Relaxed structures from a DFT study of these cases:
- WCl5 adsorbed on a full inhibitor layer of (dimethylamino)trimethylsilane (bound by SiMe3(NMe2) → SiC5H14N* + ½ H2; 2.0 per nm²) on bare W(110)
- the reaction WCl5 → WCl4* + Cl* at a full inhibitor layer of (dimethylamino)trimethylsilane (bound by SiMe3(NMe2) → SiC5H14N* + ½ H2; 2.0 per nm²) on bare W(110)
- WCl5 adsorbed on a full inhibitor layer of (dimethylamino)trimethylsilane (bound by SiMe3(NMe2) → SiC5H14N* + ½ H2; 2.0 per nm²), less one molecule per cell, on bare W(110)
- the reaction WCl5 → WCl4* + Cl* at a full inhibitor layer of (dimethylamino)trimethylsilane (bound by SiMe3(NMe2) → SiC5H14N* + ½ H2; 2.0 per nm²), less one molecule per cell, on bare W(110)

They can include metastable forms and reference structures, such as a clean host or a free molecule. Learned potentials proposed many of the starting structures, and made any amorphous part.

A slab (C15Cl5H42N3Si3W85, net moment 0.6 μB), relaxed in r2SCAN+rVV10 with the first 42 atoms held:
153
Lattice="12.9382 0 0 -5.9863 11.47 0 0 0 27.5" pbc="T T F"
W 3.862 0.273 6
W 11.586 0.819 6
W 6.373 1.365 6
W 1.159 1.912 6
W 8.883 2.458 6
W 3.669 3.004 6
W -1.545 3.55 6
W 6.179 4.096 6
W 0.965 4.643 6
W 8.69 5.189 6
W 3.476 5.735 6
W -1.738 6.281 6
W 5.986 6.827 6
W 0.772 7.374 6
W 8.497 7.92 6
W 3.283 8.466 6
W -1.931 9.012 6
W 5.793 9.558 6
W 0.579 10.104 6
W -4.635 10.651 6
W 3.09 11.197 6
W 0 0 8.235
W 7.724 0.546 8.235
W 2.51 1.092 8.235
W 10.235 1.639 8.235
W 5.021 2.185 8.235
W -0.193 2.731 8.235
W 7.531 3.277 8.235
W 2.317 3.823 8.235
W 10.042 4.37 8.235
W 4.828 4.916 8.235
W -0.386 5.462 8.235
W 7.338 6.008 8.235
W 2.124 6.554 8.235
W -3.09 7.101 8.235
W 4.635 7.647 8.235
W -0.579 8.193 8.235
W 7.145 8.739 8.235
W 1.931 9.285 8.235
W -3.283 9.832 8.235
W 4.441 10.378 8.235
W -0.772 10.924 8.235
W 3.483 5.718 10.444
W 5.811 9.564 10.449
W 3.866 0.272 10.474
W 11.6 0.828 10.476
W 6.366 1.37 10.463
W 1.169 1.915 10.515
W 8.875 2.465 10.477
W 3.66 2.985 10.475
W -1.537 3.561 10.473
W 6.182 4.106 10.473
W 0.965 4.625 10.497
W 8.678 5.185 10.483
W -1.754 6.281 10.473
W 5.982 6.837 10.463
W 0.754 7.352 10.479
W 8.487 7.912 10.476
W 3.286 8.474 10.464
W -1.934 9.007 10.462
W 0.571 10.094 10.486
W -4.616 10.663 10.473
W 3.076 11.194 10.462
W 10.232 1.662 12.56
W 5.094 2.151 12.618
W 7.545 3.251 12.649
W 4.835 4.904 12.571
W 2.128 6.544 12.604
W -3.149 7.095 12.6
W 4.627 7.705 12.584
W 7.111 8.791 12.614
W 1.943 9.276 12.639
W -3.289 9.817 12.605
W 4.42 10.389 12.643
W -0.722 10.902 12.585
W 12.915 0.018 12.659
W 7.781 0.498 12.727
W 2.599 1.106 12.737
W 2.341 3.792 12.721
W 9.929 4.378 12.745
W -0.445 5.439 12.668
W 7.289 6.064 12.712
W -0.189 2.663 12.783
W -0.611 8.163 12.755
C 9.399 0.385 14.373
H 10.127 1.254 14.542
H 12.245 0.164 14.633
C 8.794 3.832 14.65
H 4.107 10.938 14.552
C -0.156 1.169 14.658
H 7.787 3.288 14.685
Cl 2.736 7.827 14.744
W 0.766 6.292 14.824
H -3.382 10.045 14.845
Cl -0.896 4.443 14.912
H 4.903 5.723 14.862
H -1.694 10.717 14.907
N 2.781 0.7 15.136
H 4.728 1.504 15.144
H 11.982 1.767 15.112
Cl 2.396 4.462 15.097
N 6.98 6.051 15.078
H 9.412 3.091 15.162
H -2.943 7.145 15.233
H 5.892 7.856 15.242
Cl -0.503 8.305 15.231
H 5.846 4.251 15.251
H 7.657 8.044 15.259
C -2.707 10.795 15.314
C 5.75 5.319 15.45
C 6.828 7.423 15.607
C 3.819 1.556 15.758
H 3.49 2.584 15.831
Si 8.438 5.247 15.803
Si 1.15 0.914 15.947
H 6.338 0.173 15.979
H 6.839 1.856 15.974
C -3.228 6.562 16.117
Si 8.769 0.327 16.202
H 7.603 9.936 16.186
H 4.93 9.932 16.286
C 7.019 0.888 16.444
H -2.646 10.505 16.371
H 5.491 5.472 16.505
H -2.31 6.132 16.524
H 6.807 7.429 16.706
H 4.075 1.189 16.761
N 2.9 10.183 16.796
H 10.087 2.409 16.889
H -3.608 7.267 16.863
C -5.224 10.789 16.856
H 1.213 3.246 16.957
H 4.162 8.526 17.023
C 4.211 9.62 17.05
H 10.953 0.914 17.213
C 9.962 1.375 17.213
C 1.167 2.21 17.283
Cl 0.795 6.093 17.283
H 0.899 9.961 17.419
H 6.763 10.926 17.376
H 6.783 0.961 17.509
H 7.273 3.755 17.469
C 7.967 4.597 17.501
H 1.886 8.519 17.583
H -4.481 10.541 17.618
C 1.895 9.608 17.679
H 0.23 2.086 17.837
H 1.979 2.039 17.995
H 8.874 4.257 18.009
H 4.613 9.907 18.035
H 7.527 5.377 18.128
H 9.616 1.396 18.252
H 2.084 9.851 18.737

A slab (C15Cl5H42N3Si3W85, net moment 0.7 μB), relaxed in r2SCAN+rVV10 with the first 42 atoms held:
153
Lattice="12.9382 0 0 -5.9863 11.47 0 0 0 27.5" pbc="T T F"
W 3.862 0.273 6
W 11.586 0.819 6
W 6.373 1.365 6
W 1.159 1.912 6
W 8.883 2.458 6
W 3.669 3.004 6
W -1.545 3.55 6
W 6.179 4.096 6
W 0.965 4.643 6
W 8.69 5.189 6
W 3.476 5.735 6
W -1.738 6.281 6
W 5.986 6.827 6
W 0.772 7.374 6
W 8.497 7.92 6
W 3.283 8.466 6
W -1.931 9.012 6
W 5.793 9.558 6
W 0.579 10.104 6
W -4.635 10.651 6
W 3.09 11.197 6
W 0 0 8.235
W 7.724 0.546 8.235
W 2.51 1.092 8.235
W 10.235 1.639 8.235
W 5.021 2.185 8.235
W -0.193 2.731 8.235
W 7.531 3.277 8.235
W 2.317 3.823 8.235
W 10.042 4.37 8.235
W 4.828 4.916 8.235
W -0.386 5.462 8.235
W 7.338 6.008 8.235
W 2.124 6.554 8.235
W -3.09 7.101 8.235
W 4.635 7.647 8.235
W -0.579 8.193 8.235
W 7.145 8.739 8.235
W 1.931 9.285 8.235
W -3.283 9.832 8.235
W 4.441 10.378 8.235
W -0.772 10.924 8.235
W 3.48 5.716 10.449
W 3.867 0.273 10.473
W 11.595 0.817 10.471
W 6.369 1.37 10.464
W 1.17 1.917 10.503
W 8.877 2.466 10.48
W 3.663 2.987 10.474
W -1.538 3.564 10.456
W 6.184 4.106 10.472
W 0.971 4.636 10.483
W 8.679 5.185 10.484
W -1.753 6.28 10.476
W 5.983 6.836 10.466
W 0.753 7.352 10.482
W 8.487 7.912 10.477
W 3.285 8.473 10.467
W -1.933 9.007 10.461
W 5.814 9.566 10.456
W 0.573 10.095 10.487
W -4.619 10.661 10.478
W 3.079 11.195 10.464
W 10.238 1.667 12.559
W 5.095 2.155 12.618
W 7.552 3.253 12.649
W 4.825 4.896 12.575
W 2.118 6.54 12.615
W -3.155 7.106 12.6
W 4.622 7.709 12.582
W 7.112 8.799 12.623
W 1.944 9.28 12.636
W -3.289 9.816 12.602
W -0.723 10.907 12.585
W 0.003 0.029 12.715
W 7.784 0.504 12.729
W 2.602 1.099 12.736
W -0.18 2.678 12.65
W 2.323 3.803 12.732
W -0.452 5.428 12.693
W 7.285 6.065 12.709
W 4.443 10.403 12.653
W 9.944 4.382 12.761
W -0.61 8.166 12.752
C 9.407 0.404 14.374
H 10.098 1.303 14.547
C -0.088 1.276 14.634
H 4.159 10.993 14.563
H 0.015 2.396 14.727
H 7.802 3.284 14.689
C 8.788 3.865 14.663
Cl 2.766 7.798 14.747
H 4.826 5.591 14.771
W 0.755 6.328 14.852
H -3.259 9.998 14.875
H -1.606 10.743 14.915
Cl -1.094 4.764 15.049
N 2.81 0.663 15.136
H 11.888 1.069 15.118
Cl 2.248 4.38 15.133
N 6.885 6.005 15.061
H 4.717 1.552 15.153
H 9.425 3.146 15.185
H 5.822 4.161 15.222
H 5.719 7.764 15.216
Cl -0.505 8.335 15.234
H -3.049 7.219 15.311
H 7.475 8.018 15.254
C -2.62 10.785 15.328
C 5.676 5.226 15.393
C 6.666 7.367 15.59
C 3.804 1.565 15.763
H 3.433 2.578 15.833
Si 8.365 5.266 15.818
H 7.358 9.894 15.807
Si 1.16 0.776 15.914
H 6.849 1.908 15.938
H 6.328 0.232 15.967
Si 8.755 0.349 16.196
C -3.396 6.66 16.188
H 4.842 9.853 16.264
C 7.016 0.946 16.422
H 5.355 5.392 16.429
H -2.538 10.519 16.392
C -5.32 10.586 16.607
H -2.509 6.292 16.704
H 6.633 7.371 16.689
H 4.071 1.211 16.767
N 2.834 10.203 16.794
H 10.15 2.388 16.869
H 9.048 7.369 16.858
H 1.41 2.975 17.148
H 4.038 8.515 17.086
C 4.128 9.606 17.055
C 9.961 1.372 17.22
H -4.562 10.129 17.245
H 6.729 10.738 17.223
H 10.928 0.866 17.274
Cl 0.895 6.17 17.313
C 1.206 1.931 17.38
H 7.194 3.736 17.444
H 0.834 10.063 17.448
H 6.777 1.038 17.486
C 7.88 4.583 17.498
H 1.785 8.603 17.661
C 1.823 9.694 17.713
H 0.218 1.894 17.849
H 8.783 4.241 18.011
H 4.559 9.926 18.019
H 1.927 1.595 18.131
H 7.425 5.348 18.133
H 9.579 1.441 18.244
H 2.031 9.977 18.758

A slab (C15H42N3Si3W84), relaxed in r2SCAN+rVV10 with the first 42 atoms held:
147
Lattice="12.9382 0 0 -5.9863 11.47 0 0 0 25" pbc="T T F"
W 3.862 0.273 6
W 11.586 0.819 6
W 6.373 1.365 6
W 1.159 1.912 6
W 8.883 2.458 6
W 3.669 3.004 6
W -1.545 3.55 6
W 6.179 4.096 6
W 0.965 4.643 6
W 8.69 5.189 6
W 3.476 5.735 6
W -1.738 6.281 6
W 5.986 6.827 6
W 0.772 7.374 6
W 8.497 7.92 6
W 3.283 8.466 6
W -1.931 9.012 6
W 5.793 9.558 6
W 0.579 10.104 6
W -4.635 10.651 6
W 3.09 11.197 6
W 0 0 8.235
W 7.724 0.546 8.235
W 2.51 1.092 8.235
W 10.235 1.639 8.235
W 5.021 2.185 8.235
W -0.193 2.731 8.235
W 7.531 3.277 8.235
W 2.317 3.823 8.235
W 10.042 4.37 8.235
W 4.828 4.916 8.235
W -0.386 5.462 8.235
W 7.338 6.008 8.235
W 2.124 6.554 8.235
W -3.09 7.101 8.235
W 4.635 7.647 8.235
W -0.579 8.193 8.235
W 7.145 8.739 8.235
W 1.931 9.285 8.235
W -3.283 9.832 8.235
W 4.441 10.378 8.235
W -0.772 10.924 8.235
W 3.867 0.271 10.472
W 11.589 0.819 10.48
W 6.368 1.375 10.458
W 1.159 1.899 10.492
W 8.882 2.464 10.482
W 3.662 2.989 10.467
W -1.537 3.558 10.462
W 6.186 4.115 10.47
W 0.956 4.632 10.475
W 8.685 5.187 10.488
W 3.475 5.731 10.462
W -1.746 6.266 10.473
W 5.981 6.833 10.472
W 0.777 7.38 10.485
W 8.487 7.907 10.474
W 3.279 8.468 10.48
W -1.932 9.011 10.459
W 5.814 9.561 10.456
W 0.582 10.104 10.487
W -4.62 10.662 10.474
W 3.071 11.182 10.462
W 10.217 1.653 12.56
W 5.075 2.177 12.594
W 2.309 3.817 12.614
W 4.799 4.913 12.601
W -0.405 5.429 12.637
W 2.116 6.537 12.624
W -3.103 7.088 12.616
W 4.601 7.667 12.604
W -0.593 8.176 12.616
W 7.128 8.778 12.61
W -3.289 9.821 12.594
W 4.423 10.355 12.614
W -0.741 10.907 12.611
W 0.009 0.036 12.721
W 7.75 0.5 12.666
W -0.184 2.734 12.687
W 7.556 3.268 12.663
W 9.995 4.38 12.734
W 7.305 6.055 12.744
W 2.569 1.095 12.759
W 1.88 9.217 12.812
C 9.402 0.265 14.292
H 4.287 10.947 14.465
C -0.22 1.281 14.617
H 9.898 1.157 14.748
H -0.383 2.413 14.687
H 7.924 3.276 14.723
C 8.95 3.777 14.66
H 11.794 0.907 15.077
H 5.093 5.801 15.145
N 7.19 6.074 15.14
H -1.515 11.292 15.14
N 2.758 1.034 15.182
H 4.537 2.179 15.165
H 9.562 3.039 15.195
H -2.729 7.228 15.183
N 1.916 9.305 15.216
H 6.201 7.933 15.321
H 7.968 8.034 15.302
H -3.028 10.385 15.304
H 3.072 3.127 15.424
H 6.022 4.31 15.387
H 2.519 7.293 15.41
H 3.853 8.453 15.412
H -0.165 9.685 15.424
H 0.294 7.98 15.464
H 6.29 0.857 15.582
C 5.981 5.372 15.634
C -2.5 11.291 15.615
C 3.559 2.183 15.667
C 7.122 7.453 15.671
Si 2.416 10.995 15.693
Si 8.691 5.253 15.752
C 2.838 8.277 15.768
C 0.583 8.985 15.789
Si 1.082 1.033 15.898
C -2.871 6.496 15.989
H -1.923 5.956 16.075
H 7.655 10.064 16.052
C 7.011 0.577 16.346
H 7.475 1.501 16.71
H 3.731 2.112 16.75
H 1.06 3.396 16.701
H 5.873 5.495 16.72
H -2.365 11.277 16.707
H 7.124 7.457 16.772
C -5.232 10.884 16.77
H -3.04 7.051 16.919
H 2.819 8.282 16.865
H 0.615 9.007 16.889
H 4.493 10.229 16.88
C 3.621 10.837 17.131
H 6.502 0.104 17.19
C 0.959 2.411 17.164
H 6.729 10.963 17.255
H 9.967 0.368 17.391
H 7.566 3.876 17.542
C 8.332 4.653 17.504
H -4.499 10.637 17.54
H -0.043 2.36 17.603
H 9.252 4.227 17.917
H 1.68 2.336 17.98
H 3.161 10.414 18.028
H 8.028 5.462 18.173

A slab (C15Cl5H42N3Si3W85), relaxed in r2SCAN+rVV10 with the first 42 atoms held:
153
Lattice="12.9382 0 0 -5.9863 11.47 0 0 0 27.5" pbc="T T F"
W 3.862 0.273 6
W 11.586 0.819 6
W 6.373 1.365 6
W 1.159 1.912 6
W 8.883 2.458 6
W 3.669 3.004 6
W -1.545 3.55 6
W 6.179 4.096 6
W 0.965 4.643 6
W 8.69 5.189 6
W 3.476 5.735 6
W -1.738 6.281 6
W 5.986 6.827 6
W 0.772 7.374 6
W 8.497 7.92 6
W 3.283 8.466 6
W -1.931 9.012 6
W 5.793 9.558 6
W 0.579 10.104 6
W -4.635 10.651 6
W 3.09 11.197 6
W 0 0 8.235
W 7.724 0.546 8.235
W 2.51 1.092 8.235
W 10.235 1.639 8.235
W 5.021 2.185 8.235
W -0.193 2.731 8.235
W 7.531 3.277 8.235
W 2.317 3.823 8.235
W 10.042 4.37 8.235
W 4.828 4.916 8.235
W -0.386 5.462 8.235
W 7.338 6.008 8.235
W 2.124 6.554 8.235
W -3.09 7.101 8.235
W 4.635 7.647 8.235
W -0.579 8.193 8.235
W 7.145 8.739 8.235
W 1.931 9.285 8.235
W -3.283 9.832 8.235
W 4.441 10.378 8.235
W -0.772 10.924 8.235
W 6.376 1.359 10.45
W -1.769 6.271 10.449
W 3.864 0.273 10.476
W 11.607 0.835 10.475
W 1.176 1.918 10.513
W 8.88 2.47 10.477
W 3.673 2.979 10.475
W -1.526 3.565 10.476
W 6.183 4.107 10.48
W 0.954 4.63 10.503
W 8.672 5.192 10.474
W 3.47 5.709 10.465
W 5.974 6.833 10.461
W 0.748 7.366 10.473
W 8.48 7.913 10.471
W 3.28 8.46 10.47
W -1.93 9.013 10.469
W 5.797 9.558 10.459
W 0.589 10.11 10.484
W -4.623 10.66 10.459
W 3.088 11.193 10.467
W 10.247 1.647 12.543
W 12.901 0.02 12.633
W 5.073 2.109 12.632
W 7.569 3.278 12.641
W 4.867 4.965 12.57
W -3.116 7.102 12.611
W 4.591 7.671 12.611
W -0.617 8.151 12.637
W 7.076 8.772 12.602
W 1.916 9.289 12.645
W -3.313 9.811 12.598
W -0.692 10.946 12.623
W 7.804 0.567 12.722
W 2.548 1.021 12.713
W 9.984 4.374 12.738
W -0.418 5.51 12.655
W 7.286 6.071 12.724
W 2.134 6.526 12.705
W 4.378 10.364 12.667
W 2.315 3.777 12.757
W -0.111 2.656 12.928
C 9.385 0.428 14.365
H 10.119 1.298 14.52
Cl 4.181 3.582 14.49
H 12.534 0.073 14.623
C 8.811 3.937 14.63
Cl 0.146 9.45 14.586
H -2.638 10.017 14.618
H 4.08 10.974 14.563
C -0.163 1.198 14.718
H 7.711 3.671 14.691
Cl -1.185 4.138 14.736
W 1.003 5.172 14.691
H -2.754 7.588 14.703
H -4.454 10.133 14.863
H 7.874 8.289 15.004
Cl 2.787 6.761 15.117
N 2.619 0.438 15.237
H 11.852 1.483 15.236
H 9.281 3.135 15.204
N 7.245 6.285 15.16
C -3.478 10.448 15.232
H 6.128 8.067 15.299
H 4.694 0.284 15.464
H 5.193 5.922 15.493
C 7.13 7.701 15.547
H 6.452 1.162 15.579
Si 8.811 5.527 15.62
C -2.859 6.897 15.572
H 6.23 4.516 15.761
H -1.854 6.54 15.799
C 6.155 5.593 15.882
C 3.85 0.727 15.994
Si 1.162 1.155 16.013
H 4.023 1.791 16.095
Si 8.742 0.422 16.189
H 2.119 3.466 16.166
H -3.311 10.009 16.224
H 4.728 9.909 16.279
C 7.117 1.294 16.431
H -3.144 7.57 16.39
H 7.314 2.364 16.525
H 7.29 7.841 16.627
N 2.697 10.258 16.73
C 1.606 2.759 16.828
H 10.25 2.34 16.886
Cl 0.336 5.902 16.928
H 3.842 8.505 16.866
H 3.8 0.281 16.998
H 6.203 5.828 16.953
C 3.959 9.586 16.987
H 7.117 10.567 17.087
C 10.026 1.326 17.225
H 0.702 3.245 17.203
H 10.964 0.772 17.263
H 6.617 0.969 17.347
H 1.488 8.632 17.288
H 0.672 10.193 17.294
C 0.67 0.006 17.424
C 8.82 5.073 17.446
C 1.615 9.695 17.518
H 2.26 2.599 17.69
H 8.167 4.235 17.696
H 9.843 4.792 17.718
H 4.334 9.776 18.006
H -4.447 11.177 18.016
H -0.006 0.528 18.105
H 8.549 5.921 18.082
H 9.649 1.401 18.25
H 1.801 9.788 18.6

A slab (C10Cl5H28N2Si2W85), relaxed in r2SCAN+rVV10 with the first 42 atoms held:
132
Lattice="12.9382 0 0 -5.9863 11.47 0 0 0 25" pbc="T T F"
W 3.862 0.273 6
W 11.586 0.819 6
W 6.373 1.365 6
W 1.159 1.912 6
W 8.883 2.458 6
W 3.669 3.004 6
W -1.545 3.55 6
W 6.179 4.096 6
W 0.965 4.643 6
W 8.69 5.189 6
W 3.476 5.735 6
W -1.738 6.281 6
W 5.986 6.827 6
W 0.772 7.374 6
W 8.497 7.92 6
W 3.283 8.466 6
W -1.931 9.012 6
W 5.793 9.558 6
W 0.579 10.104 6
W -4.635 10.651 6
W 3.09 11.197 6
W 0 0 8.235
W 7.724 0.546 8.235
W 2.51 1.092 8.235
W 10.235 1.639 8.235
W 5.021 2.185 8.235
W -0.193 2.731 8.235
W 7.531 3.277 8.235
W 2.317 3.823 8.235
W 10.042 4.37 8.235
W 4.828 4.916 8.235
W -0.386 5.462 8.235
W 7.338 6.008 8.235
W 2.124 6.554 8.235
W -3.09 7.101 8.235
W 4.635 7.647 8.235
W -0.579 8.193 8.235
W 7.145 8.739 8.235
W 1.931 9.285 8.235
W -3.283 9.832 8.235
W 4.441 10.378 8.235
W -0.772 10.924 8.235
W 3.884 0.252 10.447
W 6.372 1.38 10.45
W -1.557 3.567 10.45
W 11.586 0.837 10.482
W 1.163 1.912 10.477
W 8.878 2.459 10.475
W 3.668 2.985 10.466
W 6.184 4.119 10.475
W 0.946 4.626 10.487
W 8.684 5.195 10.486
W 3.467 5.718 10.47
W -1.745 6.274 10.478
W 5.979 6.834 10.464
W 0.775 7.365 10.495
W 8.491 7.924 10.49
W 3.278 8.466 10.472
W -1.934 9.002 10.468
W 5.807 9.566 10.455
W 0.588 10.1 10.49
W -4.62 10.668 10.483
W 3.072 11.182 10.471
W 10.218 1.64 12.602
W 5.109 2.172 12.582
W 4.839 4.919 12.602
W 2.131 6.525 12.609
W -3.102 7.099 12.639
W 4.593 7.664 12.595
W -0.594 8.179 12.621
W 7.119 8.786 12.601
W 4.396 10.351 12.596
W -0.727 10.911 12.574
W -0.006 0.06 12.726
W 7.755 0.51 12.66
W 2.588 1.075 12.676
W -0.245 2.735 12.697
W 7.558 3.264 12.652
W 2.365 3.758 12.72
W 9.969 4.388 12.678
W -0.376 5.446 12.688
W 7.301 6.074 12.738
W -3.305 9.819 12.676
W 1.873 9.218 12.82
C 9.368 0.257 14.305
H 4.119 10.85 14.511
C 8.946 3.808 14.623
H 7.921 3.318 14.719
H 9.947 1.082 14.796
W 1.222 1.913 14.789
Cl -0.442 3.895 14.948
Cl -3.079 11.314 14.89
H -2.776 7.331 15.011
H 5.095 5.817 15.125
N 7.189 6.116 15.101
H 9.571 3.081 15.159
Cl 2.703 3.854 15.155
N 1.856 9.334 15.183
Cl 6.732 11.436 15.174
H 6.149 7.946 15.293
H 7.914 8.115 15.269
H 5.824 0.482 15.434
H 6.041 4.332 15.362
H 2.61 7.377 15.446
H -0.258 9.577 15.356
H 0.323 7.903 15.455
H 3.849 8.641 15.461
C 5.993 5.394 15.604
C 7.09 7.499 15.634
Si 8.71 5.313 15.698
C 0.534 8.938 15.746
Si 2.214 11.072 15.651
C -2.887 6.606 15.837
C 2.839 8.391 15.787
H -1.917 6.116 15.951
C 6.666 0.553 16.121
H 6.943 1.611 16.177
H 5.887 5.515 16.688
H -3.074 7.207 16.733
H 7.096 7.5 16.732
H 0.546 8.997 16.842
H 2.784 8.42 16.88
H 6.341 0.243 17.119
H 4.23 10.583 17.074
Cl 1.263 1.889 17.208
C 3.257 11.059 17.208
H 9.432 0.627 17.497
H 7.705 3.917 17.53
C 8.428 4.733 17.461
H 9.379 4.361 17.854
H 2.748 10.579 18.048
H 8.099 5.535 18.127

A slab (C10Cl5H28N2Si2W85, net moment 0.7 μB), relaxed in r2SCAN+rVV10 with the first 42 atoms held:
132
Lattice="12.9382 0 0 -5.9863 11.47 0 0 0 25" pbc="T T F"
W 3.862 0.273 6
W 11.586 0.819 6
W 6.373 1.365 6
W 1.159 1.912 6
W 8.883 2.458 6
W 3.669 3.004 6
W -1.545 3.55 6
W 6.179 4.096 6
W 0.965 4.643 6
W 8.69 5.189 6
W 3.476 5.735 6
W -1.738 6.281 6
W 5.986 6.827 6
W 0.772 7.374 6
W 8.497 7.92 6
W 3.283 8.466 6
W -1.931 9.012 6
W 5.793 9.558 6
W 0.579 10.104 6
W -4.635 10.651 6
W 3.09 11.197 6
W 0 0 8.235
W 7.724 0.546 8.235
W 2.51 1.092 8.235
W 10.235 1.639 8.235
W 5.021 2.185 8.235
W -0.193 2.731 8.235
W 7.531 3.277 8.235
W 2.317 3.823 8.235
W 10.042 4.37 8.235
W 4.828 4.916 8.235
W -0.386 5.462 8.235
W 7.338 6.008 8.235
W 2.124 6.554 8.235
W -3.09 7.101 8.235
W 4.635 7.647 8.235
W -0.579 8.193 8.235
W 7.145 8.739 8.235
W 1.931 9.285 8.235
W -3.283 9.832 8.235
W 4.441 10.378 8.235
W -0.772 10.924 8.235
W 3.686 2.986 10.444
W 3.865 0.264 10.466
W 11.587 0.823 10.482
W 6.373 1.378 10.461
W 1.179 1.925 10.481
W 8.888 2.462 10.486
W -1.54 3.555 10.46
W 6.194 4.126 10.478
W 0.938 4.635 10.482
W 8.683 5.187 10.486
W 3.477 5.734 10.468
W -1.752 6.267 10.465
W 5.976 6.825 10.479
W 0.777 7.377 10.495
W 8.483 7.906 10.477
W 3.272 8.46 10.486
W -1.938 9.014 10.461
W 5.796 9.547 10.45
W 0.581 10.108 10.483
W -4.627 10.67 10.481
W 3.074 11.182 10.472
W 10.227 1.621 12.6
W 5.085 2.16 12.558
W 2.406 3.763 12.612
W -3.088 7.088 12.605
W 4.577 7.66 12.618
W -0.611 8.218 12.589
W 7.125 8.757 12.616
W -3.284 9.811 12.607
W 4.415 10.352 12.628
W -0.756 10.922 12.619
W 6.959 11.448 12.59
W 7.752 0.506 12.652
W -0.199 2.727 12.746
W 7.564 3.274 12.659
W 10.009 4.39 12.692
W 4.827 4.947 12.658
W -0.423 5.418 12.677
W 2.108 6.574 12.653
W 2.516 1.061 12.771
W 7.307 6.059 12.771
W 1.862 9.244 12.833
C 9.355 0.301 14.311
H 4.1 10.898 14.549
C 8.988 3.818 14.623
H 7.913 3.451 14.729
H 9.879 1.12 14.844
Cl 0.884 5.646 14.81
W 1.425 3.093 14.877
Cl 3.742 4.018 14.874
H -2.383 7.172 15.028
Cl -0.753 2.1 15.187
H 9.544 3.044 15.165
N 7.441 6.27 15.156
H 6.609 8.211 15.244
H 8.388 8.181 15.205
N 1.855 9.413 15.212
H 5.687 0.447 15.328
Cl 2.43 0.948 15.266
H 5.346 6.194 15.393
H -0.264 9.581 15.377
H 2.754 7.523 15.542
H 3.89 8.872 15.533
H 6.159 4.638 15.605
C 7.506 7.682 15.603
H 0.374 7.944 15.591
Si 2.124 11.17 15.615
Si 8.899 5.33 15.716
C 6.233 5.705 15.803
C 0.551 8.998 15.803
C -2.586 6.488 15.866
C 2.896 8.558 15.853
C 6.523 0.607 16.01
H 6.731 1.681 15.993
H -1.679 5.893 16.001
H 7.513 7.747 16.699
H -2.724 7.104 16.761
H 6.261 5.868 16.887
H 2.823 8.616 16.944
H 0.565 9.127 16.894
H 6.212 0.343 17.026
H 4.104 10.881 17.147
Cl 1.42 3.601 17.244
C 3.094 11.288 17.218
H 9.173 0.879 17.473
C 8.618 4.733 17.474
H 7.832 3.98 17.556
H 9.552 4.277 17.819
H 2.582 10.802 18.053
H 8.386 5.545 18.169
